Relaxed structures from a DFT study of an adlayer of C6H6 on Si/Ti-terminated C54-TiSi2(131) (axes a < b < c)

They can include metastable forms and reference structures, such as a clean host or a free molecule. Learned potentials proposed many of the starting structures, and made any amorphous part.

A slab (C30H30Si80Ti40), relaxed in rev-vdW-DF2 with the first 60 atoms held:
180
Lattice="15.1954 0 0 -5.8496 12.1247 0 0 0 27.5" pbc="T T F"
Si 11.738 0.119 6.04
Si 14.413 0.924 6
Ti 1.853 1.734 6.02
Si 4.489 2.544 6.04
Si 7.165 3.349 6
Ti 9.801 4.159 6.02
Si 12.437 4.969 6.04
Si -0.084 5.774 6
Ti 2.553 6.584 6.02
Si 5.189 7.394 6.04
Si 7.864 8.199 6
Ti 10.5 9.009 6.02
Si -2.059 9.819 6.04
Si 0.616 10.623 6
Ti 3.252 11.434 6.02
Si 3.791 0.17 6.575
Ti 6.427 0.98 6.595
Si 9.063 1.79 6.615
Si 11.738 2.595 6.575
Ti -0.821 3.405 6.595
Si 1.815 4.215 6.615
Si 4.49 5.019 6.575
Ti 7.126 5.83 6.595
Si 9.763 6.64 6.615
Si -2.758 7.444 6.575
Ti -0.122 8.255 6.595
Si 2.514 9.065 6.615
Si 5.189 9.869 6.575
Ti 7.826 10.679 6.595
Si -4.734 11.49 6.615
Si 10.264 0.332 8.302
Ti 12.9 1.142 8.322
Si 0.341 1.952 8.342
Si 3.016 2.757 8.302
Ti 5.652 3.567 8.322
Si 8.288 4.377 8.342
Si 10.963 5.181 8.302
Ti -1.596 5.992 8.322
Si 1.04 6.802 8.342
Si 3.715 7.606 8.302
Ti 6.351 8.417 8.322
Si 8.988 9.227 8.342
Si -3.533 10.031 8.302
Ti -0.897 10.842 8.322
Si 1.74 11.652 8.342
Ti 2.279 0.388 8.898
Si 4.915 1.198 8.918
Si 7.59 2.002 8.878
Ti 10.226 2.812 8.898
Si 12.862 3.623 8.918
Si 0.342 4.427 8.878
Ti 2.978 5.237 8.898
Si 5.614 6.048 8.918
Si 8.289 6.852 8.878
Ti 10.925 7.662 8.898
Si -1.634 8.473 8.918
Si 1.041 9.277 8.878
Ti 3.677 10.087 8.898
Si 6.313 10.898 8.918
Si 8.988 11.702 8.878
Si 14.063 2.165 10.621
Si 6.809 4.583 10.616
Si -0.439 6.998 10.616
Si 7.512 9.429 10.622
Si 0.269 11.858 10.624
Ti 8.736 0.561 10.675
Si 11.364 1.375 10.689
Ti 1.482 2.979 10.668
Si 4.122 3.801 10.674
Ti 9.418 5.411 10.685
Si 12.048 6.227 10.701
Ti 2.172 7.835 10.678
Si 4.808 8.656 10.703
Ti 10.132 10.262 10.672
Si -2.435 11.072 10.688
Ti -0.451 9.476 11.141
Si 3.45 1.447 11.18
Ti 6.082 2.211 11.182
Si 11.384 3.878 11.191
Ti -1.184 4.642 11.206
Si 4.137 6.304 11.186
Ti 6.773 7.061 11.186
Si -3.107 8.708 11.197
Si 4.848 11.142 11.211
Ti 7.5 11.911 11.152
Si 0.744 0.611 11.277
Si 8.685 3.03 11.282
Si 1.427 5.46 11.278
Si 9.408 7.891 11.293
Si 2.174 10.313 11.277
Si 10.034 1.533 12.903
Ti 12.527 2.38 12.865
Si -0.074 3.159 12.947
Si 2.778 3.977 12.864
Ti 5.275 4.808 12.862
Ti -1.936 7.218 12.869
Ti 6.005 9.644 12.877
Si -3.767 11.252 12.901
Ti -1.268 12.074 12.853
Si 7.135 0.729 12.957
Si 7.863 5.592 12.989
Si 10.696 6.443 12.973
Si 0.62 8.019 13.003
Si 3.438 8.852 12.969
Si 8.535 10.425 12.964
Si 7.871 8.018 13.422
Si -1.792 9.651 13.429
Si 0.639 10.459 13.379
Si 14.491 0.777 13.459
Ti 1.953 1.652 13.503
Si 4.697 2.381 13.514
Si 7.217 3.202 13.456
Ti 9.885 4.062 13.483
Si 12.564 4.833 13.519
Si -0.025 5.615 13.469
Ti 2.645 6.468 13.498
Si 5.341 7.253 13.499
Si 6.199 12.067 13.475
Ti 10.552 8.967 13.874
Ti 3.257 11.377 13.865
H 2.148 2.951 15.27
H 9.748 5.201 15.296
H 3.264 7.331 15.384
C 7.946 0.257 15.74
H 7.094 0.938 15.711
H 9.42 1.846 15.72
H -4.961 11.563 15.738
C 9.263 0.771 15.76
C 9.254 9.639 15.843
H 8.251 10.066 15.81
C -4.818 10.486 15.812
H -0.25 2.88 15.906
C 9.429 8.239 15.939
C -3.344 8.548 15.936
C -3.525 9.943 15.877
C 3.004 10.118 15.946
H -2.659 10.606 15.855
C 1.896 10.989 15.874
C 4.508 12.027 15.904
H 11.366 0.315 15.96
C 1.803 2.214 16.032
H 8.562 7.585 16.033
C 10.732 7.696 15.964
H -2.339 8.126 15.971
H 5.169 9.957 16.012
H 0.886 10.59 15.975
C 4.313 10.633 15.952
C 9.611 4.463 16.121
H 7.467 4.723 16.108
C 2.846 6.561 16.068
H 10.887 6.626 16.064
H 0.855 7.414 16.108
H 2.833 9.053 16.051
H 4.751 5.563 16.236
H 3.785 1.445 16.409
C 0.464 2.252 16.444
H 11.725 4.088 16.381
C 1.526 6.658 16.526
C 8.318 4.271 16.624
C 3.726 5.615 16.611
C 2.742 1.448 16.736
C 10.721 3.916 16.778
C 1.082 5.785 17.522
C 0.063 1.504 17.553
C 3.281 4.766 17.621
C 8.134 3.5 17.771
C 2.336 0.716 17.853
H 14.212 1.517 17.867
C 10.527 3.146 17.927
H 0.048 5.838 17.869
H 3.958 4.027 18.052
C 1.96 4.851 18.072
H 7.127 3.334 18.161
C 0.999 0.744 18.258
H 3.062 0.117 18.407
H 11.385 2.707 18.439
C 9.237 2.936 18.418
H 1.609 4.17 18.85
H 0.685 0.16 19.126
H 9.089 2.326 19.311

A slab (C30H30Si80Ti40), relaxed in rev-vdW-DF2 with the first 60 atoms held:
180
Lattice="15.1954 0 0 -5.8496 12.1247 0 0 0 27.5" pbc="T T F"
Si 11.738 0.119 6.04
Si 14.413 0.924 6
Ti 1.853 1.734 6.02
Si 4.489 2.544 6.04
Si 7.165 3.349 6
Ti 9.801 4.159 6.02
Si 12.437 4.969 6.04
Si -0.084 5.774 6
Ti 2.553 6.584 6.02
Si 5.189 7.394 6.04
Si 7.864 8.199 6
Ti 10.5 9.009 6.02
Si -2.059 9.819 6.04
Si 0.616 10.623 6
Ti 3.252 11.434 6.02
Si 3.791 0.17 6.575
Ti 6.427 0.98 6.595
Si 9.063 1.79 6.615
Si 11.738 2.595 6.575
Ti -0.821 3.405 6.595
Si 1.815 4.215 6.615
Si 4.49 5.019 6.575
Ti 7.126 5.83 6.595
Si 9.763 6.64 6.615
Si -2.758 7.444 6.575
Ti -0.122 8.255 6.595
Si 2.514 9.065 6.615
Si 5.189 9.869 6.575
Ti 7.826 10.679 6.595
Si -4.734 11.49 6.615
Si 10.264 0.332 8.302
Ti 12.9 1.142 8.322
Si 0.341 1.952 8.342
Si 3.016 2.757 8.302
Ti 5.652 3.567 8.322
Si 8.288 4.377 8.342
Si 10.963 5.181 8.302
Ti -1.596 5.992 8.322
Si 1.04 6.802 8.342
Si 3.715 7.606 8.302
Ti 6.351 8.417 8.322
Si 8.988 9.227 8.342
Si -3.533 10.031 8.302
Ti -0.897 10.842 8.322
Si 1.74 11.652 8.342
Ti 2.279 0.388 8.898
Si 4.915 1.198 8.918
Si 7.59 2.002 8.878
Ti 10.226 2.812 8.898
Si 12.862 3.623 8.918
Si 0.342 4.427 8.878
Ti 2.978 5.237 8.898
Si 5.614 6.048 8.918
Si 8.289 6.852 8.878
Ti 10.925 7.662 8.898
Si -1.634 8.473 8.918
Si 1.041 9.277 8.878
Ti 3.677 10.087 8.898
Si 6.313 10.898 8.918
Si 8.988 11.702 8.878
Si 14.068 2.162 10.618
Si 6.814 4.58 10.62
Si -0.441 6.998 10.617
Si 7.508 9.428 10.623
Si 0.268 11.86 10.627
Ti 8.732 0.563 10.681
Si 11.359 1.375 10.697
Ti 1.484 2.98 10.669
Si 4.124 3.799 10.676
Ti 9.418 5.407 10.674
Si 12.054 6.224 10.694
Ti 2.172 7.835 10.67
Si 4.808 8.655 10.698
Ti 10.128 10.262 10.679
Si -2.438 11.072 10.691
Ti -0.454 9.478 11.136
Si 3.453 1.446 11.181
Ti 6.089 2.21 11.188
Si 11.386 3.872 11.189
Ti -1.181 4.636 11.201
Si 4.136 6.302 11.187
Ti 6.767 7.055 11.188
Si -3.109 8.709 11.197
Si 4.845 11.143 11.204
Ti 7.499 11.911 11.154
Si 0.748 0.612 11.283
Si 8.693 3.03 11.297
Si 1.432 5.462 11.275
Si 9.403 7.888 11.271
Si 2.169 10.313 11.272
Si 10.033 1.537 12.941
Ti 12.536 2.377 12.861
Si 2.774 3.983 12.87
Ti 5.279 4.812 12.866
Si 10.689 6.433 12.919
Ti -1.946 7.216 12.871
Si 3.441 8.849 12.94
Ti 6 9.65 12.868
Si -3.766 11.244 12.918
Ti -1.268 12.071 12.859
Si 7.148 0.732 12.976
Si -0.071 3.159 12.958
Si 7.877 5.599 13.01
Si 0.603 8.012 12.984
Si 8.529 10.435 12.978
Si 7.867 8.033 13.384
Si -1.788 9.644 13.442
Si 0.639 10.448 13.371
Si 14.5 0.779 13.462
Ti 1.962 1.648 13.511
Si 4.693 2.384 13.499
Si 7.214 3.207 13.474
Ti 9.905 4.075 13.487
Si 12.574 4.822 13.509
Si -0.032 5.61 13.457
Ti 2.634 6.48 13.502
Si 5.326 7.261 13.512
Si 6.192 12.079 13.463
Ti 10.532 8.934 13.835
Ti 3.266 11.348 13.882
H 2.108 2.958 15.292
H 9.738 3.042 15.402
H 2.734 7.595 15.362
H 10.196 6.47 15.797
C 10.336 7.548 15.803
C -3.563 8.095 15.843
C 9.21 8.403 15.821
C 9.381 9.806 15.77
C -4.509 10.35 15.796
H 8.515 10.47 15.782
H -4.371 11.428 15.803
C 10.01 0.312 15.914
C 8.625 0.567 15.909
H 10.728 1.133 15.913
H 8.242 1.586 15.884
H -2.692 7.433 15.853
H 8.212 7.975 15.93
C -3.397 9.494 15.884
H 1.621 9.472 15.947
C 3.722 10.035 15.939
C 2.337 10.292 15.933
C 4.631 11.109 15.947
C 1.868 11.622 15.93
H 0.795 11.819 15.914
H -0.242 2.55 15.99
C 2.464 6.758 16.044
H 4.104 9.015 15.971
H -2.395 9.921 15.955
H 5.702 10.911 15.983
C 1.886 2.176 16.054
H 0.37 7.301 16.069
C 9.814 3.814 16.198
H 7.691 4.22 16.2
H 4.495 6.038 16.226
H 3.965 1.684 16.371
H 11.949 3.561 16.418
C 0.566 2.018 16.498
C 1.14 6.651 16.491
C 3.466 5.936 16.578
C 2.941 1.539 16.723
C 8.649 4.411 16.692
C 11.05 4.032 16.821
C 0.818 5.708 17.467
C 0.303 1.208 17.605
C 3.133 4.994 17.553
C 2.672 0.742 17.836
C 8.726 5.241 17.812
H -0.215 5.609 17.806
H 14.47 1.072 17.948
C 11.116 4.86 17.941
H 3.905 4.342 17.965
C 1.814 4.882 17.994
H 7.822 5.718 18.198
C 1.354 0.577 18.273
H 3.49 0.245 18.361
H 12.076 5.038 18.431
C 9.956 5.463 18.434
H 1.557 4.134 18.748
H -4.704 12.069 19.139
H 10.013 6.115 19.308

A slab (C30H30Si80Ti40), relaxed in rev-vdW-DF2 with the first 60 atoms held:
180
Lattice="15.1954 0 0 -5.8496 12.1247 0 0 0 27.5" pbc="T T F"
Si 11.738 0.119 6.04
Si 14.413 0.924 6
Ti 1.853 1.734 6.02
Si 4.489 2.544 6.04
Si 7.165 3.349 6
Ti 9.801 4.159 6.02
Si 12.437 4.969 6.04
Si -0.084 5.774 6
Ti 2.553 6.584 6.02
Si 5.189 7.394 6.04
Si 7.864 8.199 6
Ti 10.5 9.009 6.02
Si -2.059 9.819 6.04
Si 0.616 10.623 6
Ti 3.252 11.434 6.02
Si 3.791 0.17 6.575
Ti 6.427 0.98 6.595
Si 9.063 1.79 6.615
Si 11.738 2.595 6.575
Ti -0.821 3.405 6.595
Si 1.815 4.215 6.615
Si 4.49 5.019 6.575
Ti 7.126 5.83 6.595
Si 9.763 6.64 6.615
Si -2.758 7.444 6.575
Ti -0.122 8.255 6.595
Si 2.514 9.065 6.615
Si 5.189 9.869 6.575
Ti 7.826 10.679 6.595
Si -4.734 11.49 6.615
Si 10.264 0.332 8.302
Ti 12.9 1.142 8.322
Si 0.341 1.952 8.342
Si 3.016 2.757 8.302
Ti 5.652 3.567 8.322
Si 8.288 4.377 8.342
Si 10.963 5.181 8.302
Ti -1.596 5.992 8.322
Si 1.04 6.802 8.342
Si 3.715 7.606 8.302
Ti 6.351 8.417 8.322
Si 8.988 9.227 8.342
Si -3.533 10.031 8.302
Ti -0.897 10.842 8.322
Si 1.74 11.652 8.342
Ti 2.279 0.388 8.898
Si 4.915 1.198 8.918
Si 7.59 2.002 8.878
Ti 10.226 2.812 8.898
Si 12.862 3.623 8.918
Si 0.342 4.427 8.878
Ti 2.978 5.237 8.898
Si 5.614 6.048 8.918
Si 8.289 6.852 8.878
Ti 10.925 7.662 8.898
Si -1.634 8.473 8.918
Si 1.041 9.277 8.878
Ti 3.677 10.087 8.898
Si 6.313 10.898 8.918
Si 8.988 11.702 8.878
Si 14.063 2.166 10.621
Si 6.809 4.583 10.616
Si -0.439 6.998 10.616
Si 7.513 9.429 10.622
Si 0.269 11.857 10.625
Ti 8.736 0.56 10.674
Si 11.364 1.375 10.69
Ti 1.483 2.979 10.669
Si 4.122 3.8 10.674
Ti 9.417 5.41 10.685
Si 12.048 6.227 10.702
Ti 2.172 7.835 10.677
Si 4.808 8.655 10.702
Ti 10.132 10.262 10.673
Si -2.435 11.071 10.687
Ti -0.451 9.475 11.141
Si 3.451 1.447 11.179
Ti 6.084 2.211 11.181
Si 11.384 3.877 11.192
Ti -1.184 4.641 11.209
Si 4.137 6.302 11.185
Ti 6.773 7.061 11.184
Si -3.107 8.707 11.199
Si 4.847 11.142 11.208
Ti 7.5 11.911 11.152
Si 0.743 0.612 11.279
Si 8.688 3.029 11.28
Si 1.428 5.46 11.28
Si 9.41 7.89 11.291
Si 2.174 10.312 11.275
Si 10.034 1.531 12.908
Ti 12.527 2.379 12.866
Si 2.778 3.977 12.863
Ti 5.276 4.808 12.864
Ti -1.936 7.217 12.871
Ti 6.003 9.644 12.874
Si -3.766 11.251 12.9
Ti -1.268 12.073 12.852
Si 7.136 0.728 12.959
Si -0.072 3.158 12.951
Si 7.861 5.597 12.99
Si 10.692 6.441 12.978
Si 0.62 8.018 13.004
Si 3.437 8.849 12.963
Si 8.532 10.428 12.966
Si 7.223 3.204 13.447
Si 7.871 8.023 13.416
Si -1.788 9.648 13.435
Si 0.64 10.458 13.378
Si 14.49 0.776 13.463
Ti 1.957 1.651 13.505
Si 4.704 2.38 13.512
Ti 9.879 4.06 13.483
Si 12.559 4.832 13.519
Si -0.025 5.614 13.471
Ti 2.648 6.467 13.501
Si 5.343 7.253 13.496
Si 6.195 12.067 13.47
Ti 10.546 8.966 13.87
Ti 3.259 11.371 13.864
H 2.17 2.95 15.274
H 9.522 5.157 15.336
H 3.243 7.357 15.39
C 8.008 0.308 15.74
H 7.2 1.041 15.714
H 9.585 1.802 15.734
H -4.824 11.573 15.731
C 9.356 0.739 15.762
C 9.274 9.711 15.816
H 8.298 10.198 15.786
C -4.747 10.49 15.797
H -0.221 2.805 15.93
C 10.636 7.683 15.945
C 9.366 8.303 15.919
C -3.392 8.466 15.929
C -3.49 9.87 15.881
C 2.923 10.117 15.941
H -2.586 10.482 15.876
C 4.262 10.547 15.95
C 1.873 11.057 15.874
C 4.544 11.927 15.911
H 11.425 0.151 15.979
C 1.852 2.201 16.037
H 10.722 6.605 16.039
H 8.463 7.7 16.023
H -2.412 7.985 15.963
H 2.68 9.065 16.034
H 5.075 9.818 16.006
H 0.84 10.719 15.967
C 2.854 6.57 16.072
H 0.83 7.345 16.108
C 9.52 4.416 16.168
H 4.795 5.646 16.244
H 11.675 4.287 16.328
H 7.362 4.414 16.255
H 3.86 1.491 16.395
C 0.516 2.197 16.46
C 1.528 6.614 16.525
C 3.768 5.657 16.616
C 2.82 1.462 16.731
C 8.284 4.07 16.73
C 10.716 3.998 16.765
C 1.115 5.72 17.516
C 0.148 1.434 17.57
C 3.352 4.787 17.62
C 2.447 0.715 17.849
H 14.3 1.413 17.892
C 10.67 3.2 17.911
C 8.248 3.283 17.88
H 0.078 5.731 17.859
H 4.056 4.073 18.051
C 2.026 4.819 18.066
C 1.112 0.7 18.264
H 7.288 3.003 18.318
H 3.195 0.137 18.394
H 11.599 2.861 18.372
C 9.44 2.843 18.465
H 1.699 4.121 18.84
H 0.822 0.104 19.132
H 9.407 2.216 19.358

A slab (C30H30Si80Ti40), relaxed in rev-vdW-DF2 with the first 60 atoms held:
180
Lattice="15.1954 0 0 -5.8496 12.1247 0 0 0 27.5" pbc="T T F"
Si 11.738 0.119 6.04
Si 14.413 0.924 6
Ti 1.853 1.734 6.02
Si 4.489 2.544 6.04
Si 7.165 3.349 6
Ti 9.801 4.159 6.02
Si 12.437 4.969 6.04
Si -0.084 5.774 6
Ti 2.553 6.584 6.02
Si 5.189 7.394 6.04
Si 7.864 8.199 6
Ti 10.5 9.009 6.02
Si -2.059 9.819 6.04
Si 0.616 10.623 6
Ti 3.252 11.434 6.02
Si 3.791 0.17 6.575
Ti 6.427 0.98 6.595
Si 9.063 1.79 6.615
Si 11.738 2.595 6.575
Ti -0.821 3.405 6.595
Si 1.815 4.215 6.615
Si 4.49 5.019 6.575
Ti 7.126 5.83 6.595
Si 9.763 6.64 6.615
Si -2.758 7.444 6.575
Ti -0.122 8.255 6.595
Si 2.514 9.065 6.615
Si 5.189 9.869 6.575
Ti 7.826 10.679 6.595
Si -4.734 11.49 6.615
Si 10.264 0.332 8.302
Ti 12.9 1.142 8.322
Si 0.341 1.952 8.342
Si 3.016 2.757 8.302
Ti 5.652 3.567 8.322
Si 8.288 4.377 8.342
Si 10.963 5.181 8.302
Ti -1.596 5.992 8.322
Si 1.04 6.802 8.342
Si 3.715 7.606 8.302
Ti 6.351 8.417 8.322
Si 8.988 9.227 8.342
Si -3.533 10.031 8.302
Ti -0.897 10.842 8.322
Si 1.74 11.652 8.342
Ti 2.279 0.388 8.898
Si 4.915 1.198 8.918
Si 7.59 2.002 8.878
Ti 10.226 2.812 8.898
Si 12.862 3.623 8.918
Si 0.342 4.427 8.878
Ti 2.978 5.237 8.898
Si 5.614 6.048 8.918
Si 8.289 6.852 8.878
Ti 10.925 7.662 8.898
Si -1.634 8.473 8.918
Si 1.041 9.277 8.878
Ti 3.677 10.087 8.898
Si 6.313 10.898 8.918
Si 8.988 11.702 8.878
Si 14.063 2.165 10.621
Si 6.808 4.583 10.616
Si -0.44 6.998 10.615
Si 7.512 9.428 10.622
Si 0.269 11.858 10.624
Ti 8.736 0.56 10.674
Si 11.365 1.375 10.689
Ti 1.483 2.978 10.668
Si 4.121 3.801 10.674
Ti 9.418 5.41 10.685
Si 12.048 6.226 10.7
Ti 2.172 7.835 10.677
Si 4.808 8.656 10.703
Ti 10.132 10.261 10.672
Si -2.436 11.071 10.687
Ti -0.451 9.475 11.14
Si 3.451 1.447 11.179
Ti 6.082 2.211 11.181
Si 11.384 3.877 11.192
Ti -1.184 4.641 11.207
Si 4.137 6.303 11.186
Ti 6.772 7.061 11.185
Si -3.107 8.707 11.196
Si 4.848 11.142 11.211
Ti 7.5 11.91 11.153
Si 0.744 0.611 11.277
Si 8.685 3.029 11.281
Si 1.427 5.459 11.278
Si 9.408 7.89 11.292
Si 2.174 10.312 11.276
Si 10.034 1.532 12.902
Ti 12.527 2.379 12.865
Si -0.073 3.157 12.947
Si 2.778 3.976 12.864
Ti 5.275 4.807 12.863
Ti -1.936 7.217 12.869
Ti 6.005 9.643 12.877
Si -3.768 11.251 12.9
Ti -1.268 12.073 12.852
Si 7.135 0.728 12.957
Si 7.862 5.592 12.987
Si 10.695 6.441 12.972
Si 0.619 8.018 13.001
Si 3.438 8.851 12.969
Si 8.535 10.425 12.965
Si 7.871 8.017 13.421
Si -1.793 9.65 13.427
Si 0.639 10.457 13.379
Si 14.49 0.775 13.46
Ti 1.955 1.65 13.503
Si 4.699 2.38 13.514
Si 7.217 3.2 13.453
Ti 9.883 4.061 13.482
Si 12.562 4.832 13.521
Si -0.025 5.614 13.469
Ti 2.645 6.468 13.497
Si 5.341 7.252 13.5
Si 6.197 12.067 13.474
Ti 10.553 8.963 13.872
Ti 3.257 11.376 13.864
H 2.165 2.941 15.272
H 9.724 5.203 15.294
H 3.272 7.326 15.383
C 7.949 0.26 15.739
H 7.101 0.945 15.71
H 9.432 1.842 15.719
H -4.958 11.553 15.737
C 9.269 0.768 15.758
C 9.258 9.63 15.842
H 8.254 10.056 15.812
C -4.814 10.477 15.81
H -0.233 2.873 15.906
C 9.434 8.23 15.937
C -3.34 8.539 15.932
C -3.521 9.934 15.875
C 2.997 10.117 15.946
H -2.655 10.598 15.855
C 1.893 10.994 15.874
C 4.51 12.019 15.904
H 11.37 0.301 15.961
C 1.818 2.202 16.031
H 8.568 7.574 16.031
C 10.737 7.687 15.959
H -2.334 8.117 15.965
H 2.821 9.053 16.049
H 5.16 9.945 16.01
H 0.881 10.599 15.975
C 4.308 10.625 15.951
C 9.588 4.464 16.118
H 7.444 4.718 16.099
C 2.838 6.561 16.063
H 10.893 6.617 16.055
H 0.856 7.438 16.085
H 4.729 5.541 16.249
H 3.799 1.429 16.407
C 0.479 2.241 16.442
H 11.702 4.093 16.383
C 1.514 6.675 16.508
C 8.294 4.268 16.617
C 3.702 5.606 16.615
C 2.756 1.433 16.733
C 10.698 3.918 16.776
C 0.076 1.491 17.548
C 1.05 5.807 17.5
C 3.237 4.765 17.623
C 2.348 0.698 17.849
C 8.109 3.496 17.763
H 0.014 5.872 17.836
H 14.225 1.506 17.863
C 10.503 3.147 17.924
H 3.902 4.02 18.063
C 1.912 4.865 18.06
H 7.102 3.331 18.151
C 1.01 0.727 18.252
H 3.072 0.097 18.402
H 11.361 2.708 18.437
C 9.212 2.933 18.412
H 1.548 4.189 18.837
H 0.693 0.143 19.119
H 9.063 2.323 19.305

A slab (C36H36Si80Ti40), relaxed in rev-vdW-DF2 with the first 60 atoms held:
192
Lattice="15.1954 0 0 -5.8496 12.1247 0 0 0 27.5" pbc="T T F"
Si 11.738 0.119 6.04
Si 14.413 0.924 6
Ti 1.853 1.734 6.02
Si 4.489 2.544 6.04
Si 7.165 3.349 6
Ti 9.801 4.159 6.02
Si 12.437 4.969 6.04
Si -0.084 5.774 6
Ti 2.553 6.584 6.02
Si 5.189 7.394 6.04
Si 7.864 8.199 6
Ti 10.5 9.009 6.02
Si -2.059 9.819 6.04
Si 0.616 10.623 6
Ti 3.252 11.434 6.02
Si 3.791 0.17 6.575
Ti 6.427 0.98 6.595
Si 9.063 1.79 6.615
Si 11.738 2.595 6.575
Ti -0.821 3.405 6.595
Si 1.815 4.215 6.615
Si 4.49 5.019 6.575
Ti 7.126 5.83 6.595
Si 9.763 6.64 6.615
Si -2.758 7.444 6.575
Ti -0.122 8.255 6.595
Si 2.514 9.065 6.615
Si 5.189 9.869 6.575
Ti 7.826 10.679 6.595
Si -4.734 11.49 6.615
Si 10.264 0.332 8.302
Ti 12.9 1.142 8.322
Si 0.341 1.952 8.342
Si 3.016 2.757 8.302
Ti 5.652 3.567 8.322
Si 8.288 4.377 8.342
Si 10.963 5.181 8.302
Ti -1.596 5.992 8.322
Si 1.04 6.802 8.342
Si 3.715 7.606 8.302
Ti 6.351 8.417 8.322
Si 8.988 9.227 8.342
Si -3.533 10.031 8.302
Ti -0.897 10.842 8.322
Si 1.74 11.652 8.342
Ti 2.279 0.388 8.898
Si 4.915 1.198 8.918
Si 7.59 2.002 8.878
Ti 10.226 2.812 8.898
Si 12.862 3.623 8.918
Si 0.342 4.427 8.878
Ti 2.978 5.237 8.898
Si 5.614 6.048 8.918
Si 8.289 6.852 8.878
Ti 10.925 7.662 8.898
Si -1.634 8.473 8.918
Si 1.041 9.277 8.878
Ti 3.677 10.087 8.898
Si 6.313 10.898 8.918
Si 8.988 11.702 8.878
Si 6.791 4.599 10.612
Si -0.437 6.999 10.632
Si 7.504 9.452 10.616
Ti 10.144 10.245 10.648
Si 0.248 11.854 10.615
Ti 8.707 0.56 10.67
Si 11.348 1.351 10.685
Si 14.048 2.135 10.674
Ti 1.478 2.974 10.69
Si 4.119 3.807 10.687
Ti 9.427 5.403 10.671
Si 12.075 6.204 10.681
Ti 2.172 7.832 10.677
Si 4.808 8.642 10.68
Si -2.422 11.071 10.674
Si 4.8 11.114 11.145
Si 0.776 0.597 11.231
Si 3.465 1.447 11.166
Ti 6.082 2.22 11.161
Si 8.654 3.056 11.232
Si 11.384 3.815 11.157
Ti -1.155 4.611 11.19
Si 4.132 6.299 11.193
Ti 6.768 7.069 11.194
Si -3.102 8.709 11.187
Ti -0.471 9.478 11.203
Si 1.443 5.463 11.296
Si 9.377 7.898 11.267
Si 2.099 10.31 11.298
Ti 7.465 11.913 11.353
Si 9.854 1.601 12.874
Si 2.763 4.004 12.921
Ti 5.289 4.826 12.864
Si 10.636 6.454 12.907
Ti -1.968 7.24 12.874
Si 3.453 8.839 12.909
Ti 5.991 9.68 12.863
Si 8.662 10.372 12.937
Si -3.811 11.253 12.876
Ti -1.283 12.077 12.879
Si 7.117 0.743 12.953
Ti 12.495 2.383 12.979
Si 0.008 3.166 13.014
Si 7.877 5.589 12.951
Si 0.624 8.012 12.995
Si 12.507 4.902 13.32
Si 11.634 0.009 13.413
Si 4.709 2.405 13.449
Si -0.063 5.626 13.438
Ti 2.056 1.631 13.492
Si 7.208 3.194 13.475
Ti 9.895 4.083 13.454
Ti 2.644 6.501 13.545
Si 5.34 7.271 13.503
Si 7.874 8.034 13.473
Ti 10.627 8.913 13.547
Si -1.898 9.664 13.488
Si 0.665 10.477 13.509
Ti 3.301 11.348 13.473
Si 14.666 0.814 13.555
C 12.276 1.122 15.098
H 10.056 7.604 15.333
C 13.695 0.65 15.358
C 12.049 2.545 15.351
H 3.083 10.242 15.385
H 11.001 2.856 15.46
H 7.89 11.685 15.514
H 11.484 0.539 15.605
H 1.758 0.044 15.675
H 7.656 0.239 15.786
H 3.608 5.7 15.755
H 8.904 3.742 15.869
H 7.038 5.361 15.901
C 2.639 0.605 16.006
H 1.632 2.522 15.988
C 13.028 3.323 15.997
H 1.376 4.571 15.955
C 2.717 6.27 16.049
H 8.473 9.392 16.022
C 10.375 8.373 16.066
C 3.49 11.027 16.056
C 2.574 1.994 16.181
H 12.799 4.372 16.209
C 1.476 5.628 16.199
H -1.983 10.958 16.181
C 8.594 0.059 16.318
C 14.477 1.415 16.315
H 3.811 8.12 16.25
C -2.031 12.038 16.324
H -2.878 7.474 16.358
C 2.839 7.636 16.358
C -1 2.744 16.542
C 9.457 9.341 16.495
C 8.921 4.565 16.602
C 7.837 5.447 16.642
H 5.25 9.868 16.55
C 3.693 2.688 16.663
C 0.377 6.339 16.698
C -3.579 8.239 16.703
C 4.911 0.605 16.837
H 0.133 0.938 16.801
H 3.65 3.769 16.796
H -0.586 5.838 16.809
C 4.663 10.762 16.779
C 1.738 8.335 16.858
C 4.853 1.995 17
C 0.513 7.685 17.025
H 5.819 0.06 17.102
H 1.832 9.388 17.127
H -0.356 3.347 17.187
C 9.043 0.967 17.287
H 5.718 2.541 17.383
H -0.346 8.245 17.4
H 8.473 1.877 17.483
H 10.79 3.97 17.517
C 9.952 4.669 17.539
C 7.786 6.434 17.626
C 9.788 10.186 17.559
H 6.942 7.127 17.653
C -3.264 9.071 17.777
C 5.082 11.65 17.766
H 9.077 10.942 17.898
C 10.197 0.695 18.016
C -4.176 10.044 18.199
H -2.308 8.967 18.294
H 5.993 11.447 18.332
C 9.899 5.664 18.518
C 8.816 6.543 18.563
H 10.535 1.398 18.779
H -3.919 10.7 19.034
H 10.706 5.753 19.249
H 8.781 7.325 19.324
